Relaxed structures from a DFT study of these cases:
- the etch step (*Ge)2(*SiF)GeF + F2(g) → (*Ge)(*SiF)GeF2 + *GeF (F2 breaking the Ge-Ge back bond) on Si0.5Ge0.5(100)-(2×1), with one F on each dimer atom
- the etch step F2(g) → F (on a further Si and a further Ge) + F (on its neighbour Ge), with the surface's Si-Ge parted (the first reaction of F2 near the Ge-Ge back bond of (*Ge)2(*SiF)GeF) on Si0.5Ge0.5(100)-(2×1), with one F on each dimer atom

They can include metastable forms and reference structures, such as a clean host or a free molecule. Learned potentials proposed many of the starting structures, and made any amorphous part.

A slab (F10Ge28H16Si28), relaxed in r2SCAN+rVV10 with the first 32 atoms held:
82
Lattice="11.0667 0 0 0 11.0667 0 0 0 27.5" pbc="T T F"
H 3.598 0.842 6.015
H 9.121 0.841 6.005
H 4.704 1.916 6.021
H 10.257 1.954 6.036
H 0.807 3.582 6.037
H 6.372 3.599 6.017
H 1.93 4.685 6.029
H 7.483 4.721 6.046
H 9.133 6.326 6.044
H 3.584 6.371 6
H 4.724 7.489 6.036
H 10.237 7.505 6.044
H 0.831 9.102 6.049
H 6.342 9.119 6.042
H 1.928 10.234 6.017
H 7.467 10.225 6.018
Ge 2.767 0 6.959
Ge 8.3 0 6.959
Si 0 2.767 6.959
Ge 5.533 2.767 6.959
Ge 2.767 5.533 6.959
Si 8.3 5.533 6.959
Si 0 8.3 6.959
Si 5.533 8.3 6.959
Si 1.383 1.383 8.343
Ge 6.917 1.383 8.343
Si 4.15 4.15 8.343
Ge 9.683 4.15 8.343
Si 1.383 6.917 8.343
Si 6.917 6.917 8.343
Ge 4.15 9.683 8.343
Ge 9.683 9.683 8.343
Si 2.728 2.805 9.672
Si 0.047 5.518 9.703
Ge 5.539 5.527 9.722
Ge 2.749 8.281 9.741
Si 8.261 8.305 9.686
Si 5.546 11.054 9.716
Ge 0.002 0.039 9.764
Ge 8.33 2.739 9.785
Ge 4.118 1.39 11.001
Ge 9.665 6.909 10.997
Si 1.368 4.127 11.116
Si 6.934 4.153 11.072
Si 1.396 9.696 11.074
Si 9.71 1.392 11.217
Ge 4.162 6.919 11.203
Ge 6.912 9.675 11.155
Ge 5.54 2.771 12.405
Si 8.283 5.539 12.366
Ge 11.05 8.327 12.405
Si 2.769 11.057 12.379
Si 0.035 2.761 12.545
Ge 2.73 5.49 12.586
Si 5.539 8.312 12.604
Ge 8.338 11.062 12.633
Si 1.422 1.298 13.817
Ge 9.668 4.22 13.838
Si 6.959 6.855 13.82
Si 4.119 9.764 13.834
Ge 1.312 6.95 13.937
Si 9.761 9.639 13.944
Ge 6.845 1.407 13.972
Ge 4.203 4.112 13.958
Si 5.007 0.434 15.136
Ge 3.261 2.171 15.1
Ge 7.761 3.366 15.101
Si 6.034 5.12 15.109
Si 10.556 6.011 15.132
Ge 8.814 7.739 15.066
Ge 2.262 8.885 15.075
Si 0.495 10.614 15.094
F 5.344 0.005 16.632
F 5.69 5.552 16.602
F 10.891 5.599 16.632
F 0.171 11.044 16.593
F 2.761 2.557 16.724
F 8.307 8.049 16.713
F 2.728 8.504 16.711
F 8.237 3.099 16.763
F 8.287 10.392 16.832
F 8.331 0.743 16.859

A slab (F10Ge28H16Si28), relaxed in r2SCAN+rVV10 with the first 32 atoms held:
82
Lattice="11.0667 0 0 0 11.0667 0 0 0 27.5" pbc="T T F"
H 3.598 0.842 6.015
H 9.121 0.841 6.005
H 4.704 1.916 6.021
H 10.257 1.954 6.036
H 0.807 3.582 6.037
H 6.372 3.599 6.017
H 1.93 4.685 6.029
H 7.483 4.721 6.046
H 9.133 6.326 6.044
H 3.584 6.371 6
H 4.724 7.489 6.036
H 10.237 7.505 6.044
H 0.831 9.102 6.049
H 6.342 9.119 6.042
H 1.928 10.234 6.017
H 7.467 10.225 6.018
Ge 2.767 0 6.959
Ge 8.3 0 6.959
Si 0 2.767 6.959
Ge 5.533 2.767 6.959
Ge 2.767 5.533 6.959
Si 8.3 5.533 6.959
Si 0 8.3 6.959
Si 5.533 8.3 6.959
Si 1.383 1.383 8.343
Ge 6.917 1.383 8.343
Si 4.15 4.15 8.343
Ge 9.683 4.15 8.343
Si 1.383 6.917 8.343
Si 6.917 6.917 8.343
Ge 4.15 9.683 8.343
Ge 9.683 9.683 8.343
Si 2.759 2.79 9.654
Si 0.041 5.523 9.693
Ge 5.539 5.521 9.728
Ge 2.751 8.278 9.741
Si 8.255 8.311 9.7
Si 5.548 11.055 9.724
Ge 11.055 0.044 9.765
Ge 8.322 2.743 9.785
Ge 4.132 1.392 11.023
Si 1.418 4.145 11.047
Ge 9.65 6.894 11.01
Si 6.912 4.128 11.09
Si 1.385 9.695 11.058
Si 9.699 1.41 11.222
Ge 4.171 6.921 11.208
Ge 6.916 9.699 11.186
Si 0.133 2.761 12.442
Si 8.255 5.507 12.388
Ge 11.027 8.339 12.391
Si 2.763 11.041 12.363
Ge 5.524 2.779 12.469
Ge 2.718 5.495 12.574
Si 5.551 8.3 12.619
Ge 8.317 0.055 12.689
Ge 9.889 4.314 13.704
Si 1.425 1.297 13.786
Si 4.083 9.728 13.814
Si 6.971 6.835 13.856
Ge 1.297 6.973 13.915
Si 9.748 9.653 13.934
Ge 4.142 4.118 13.986
Ge 6.759 1.397 14.075
F 9.078 3.075 14.721
Ge 3.219 2.151 15.131
Ge 8.808 7.775 15.098
Ge 2.233 8.894 15.063
Si 0.477 10.634 15.07
Si 4.91 0.368 15.157
Si 5.868 5.25 15.203
Si 10.58 6.067 15.177
Ge 6.969 3.148 15.817
F 5.321 5.945 16.527
F 0.14 0.006 16.562
F 5.263 10.893 16.609
F 2.576 2.539 16.695
F 5.531 2.635 16.74
F 10.928 5.594 16.651
F 8.298 8.179 16.712
F 2.683 8.493 16.696
F 8.096 3.168 17.114

A slab (F10Ge28H16Si28), relaxed in r2SCAN+rVV10 with the first 32 atoms held:
82
Lattice="11.0667 0 0 0 11.0667 0 0 0 27.5" pbc="T T F"
H 3.598 0.842 6.015
H 9.121 0.841 6.005
H 4.704 1.916 6.021
H 10.257 1.954 6.036
H 0.807 3.582 6.037
H 6.372 3.599 6.017
H 1.93 4.685 6.029
H 7.483 4.721 6.046
H 9.133 6.326 6.044
H 3.584 6.371 6
H 4.724 7.489 6.036
H 10.237 7.505 6.044
H 0.831 9.102 6.049
H 6.342 9.119 6.042
H 1.928 10.234 6.017
H 7.467 10.225 6.018
Ge 2.767 0 6.959
Ge 8.3 0 6.959
Si 0 2.767 6.959
Ge 5.533 2.767 6.959
Ge 2.767 5.533 6.959
Si 8.3 5.533 6.959
Si 0 8.3 6.959
Si 5.533 8.3 6.959
Si 1.383 1.383 8.343
Ge 6.917 1.383 8.343
Si 4.15 4.15 8.343
Ge 9.683 4.15 8.343
Si 1.383 6.917 8.343
Si 6.917 6.917 8.343
Ge 4.15 9.683 8.343
Ge 9.683 9.683 8.343
Si 2.715 2.811 9.684
Si 0.042 5.516 9.713
Ge 5.547 5.527 9.727
Ge 2.755 8.28 9.741
Si 8.276 8.268 9.671
Si 5.54 11.057 9.708
Ge -0.001 0.055 9.762
Ge 8.327 2.752 9.784
Ge 4.127 1.407 11.005
Ge 9.662 6.888 11.03
Si 1.338 4.122 11.149
Si 6.968 4.185 11.092
Ge 6.891 9.616 11.085
Si 1.403 9.713 11.054
Si 9.706 1.417 11.216
Ge 4.162 6.905 11.207
Si 2.759 0.014 12.371
Ge 5.565 2.808 12.403
Ge 0.01 8.333 12.376
Si 8.286 5.544 12.459
Ge 8.353 10.969 12.496
Si 11.047 2.788 12.624
Ge 2.735 5.476 12.595
Si 5.539 8.306 12.6
Ge 6.728 1.157 13.763
Si 1.415 1.313 13.824
Si 4.081 9.748 13.803
Si 6.959 6.9 13.877
Ge 1.333 6.975 13.911
Si 9.772 9.65 13.882
Ge 4.218 4.093 13.976
Ge 9.671 4.293 14.001
F 7.87 1.978 14.887
Si 4.949 0.372 15.141
Ge 3.257 2.158 15.117
Ge 8.833 7.83 15.107
Ge 2.241 8.898 15.057
Si 0.476 10.625 15.068
Si 5.888 5.263 15.207
Si 10.612 6.135 15.19
Ge 7.946 4.07 15.788
F 5.269 5.886 16.536
F 0.096 5.755 16.632
F 0.116 11.04 16.562
F 5.397 11.024 16.606
F 2.777 2.551 16.742
F 8.491 5.551 16.652
F 8.331 8.426 16.659
F 2.733 8.544 16.69
F 7.996 3.048 17.166
